Relaxed point defects in ZrGe2 (Cmcm)

Each is one defect in a periodic cell, named by the atoms that it adds and removes. Nearby atoms may have rearranged, and its site needn't be the most stable one. Unless it was free, the lattice is the bulk crystal's, which may come from another functional.

One interstitial H atom (Ge48HZr24), relaxed in PBEsol with the lattice free:
73
Lattice="-11.4387 -0.0013 0 -5.7186 7.4644 7.512 -22.8775 -0.0026 -15.0241" pbc="T T T"
Ge -28.585 0.878 -12.218
Ge -24.783 0.878 -12.216
Ge -20.963 0.851 -12.222
Zr -22.861 1.561 -10.351
Zr -30.497 1.552 -10.345
Zr -26.686 1.56 -10.343
Ge -32.399 3.716 -10.34
Ge -28.587 3.716 -10.339
Ge -24.778 3.719 -10.34
Ge -24.772 0.925 -8.476
Ge -20.963 0.879 -8.466
Ge -17.15 0.903 -8.468
Ge -30.496 3.733 -8.466
Ge -26.679 3.738 -8.461
Ge -22.861 3.742 -8.468
Zr -36.21 5.895 -8.467
Zr -32.397 5.896 -8.471
Zr -28.59 5.894 -8.466
Zr -22.857 1.577 -6.586
Zr -19.057 1.56 -6.586
Zr -15.241 1.568 -6.586
Ge -28.592 3.719 -6.586
Ge -24.772 3.722 -6.586
Ge -20.959 3.723 -6.586
Ge -26.681 6.541 -6.586
Ge -34.301 6.559 -6.586
Ge -30.498 6.559 -6.586
Ge -17.15 0.903 -4.704
Ge -13.334 0.927 -4.697
Ge -9.524 0.88 -4.707
Ge -26.679 3.738 -4.711
Ge -22.861 3.742 -4.704
Ge -19.057 3.734 -4.707
Zr -28.59 5.894 -4.707
Zr -24.771 5.896 -4.706
Zr -20.959 5.898 -4.702
Zr -19.058 1.554 -2.827
Zr -15.247 1.561 -2.83
Zr -11.422 1.563 -2.822
Ge -20.961 3.717 -2.832
Ge -17.148 3.717 -2.833
Ge -13.339 3.721 -2.833
Ge -30.489 6.571 -2.824
Ge -26.681 6.553 -2.823
Ge -22.869 6.571 -2.824
Ge -13.344 0.879 -0.957
Ge -9.525 0.853 -0.951
Ge -5.708 0.881 -0.955
Ge -19.043 3.72 -0.964
Ge -15.24 3.731 -0.951
Ge -11.431 3.736 -0.952
Zr -17.151 5.888 -0.951
Zr -24.774 5.89 -0.95
Zr -20.953 5.898 -0.948
Zr -11.454 1.526 0.926
Zr -7.603 1.539 0.926
Zr -3.806 1.553 0.926
Ge -9.542 3.545 0.926
Ge -17.148 3.713 0.926
Ge -13.34 3.711 0.926
H -20.493 5.243 0.926
Ge -22.879 6.609 0.926
Ge -15.241 6.566 0.926
Ge -19 6.669 0.926
Ge -15.24 3.731 2.802
Ge -11.431 3.736 2.804
Ge -7.604 3.721 2.816
Zr -17.151 5.888 2.802
Zr -13.335 5.891 2.801
Zr -9.514 5.899 2.8
Ge -19.05 6.572 4.675
Ge -15.242 6.554 4.674
Ge -11.43 6.572 4.675
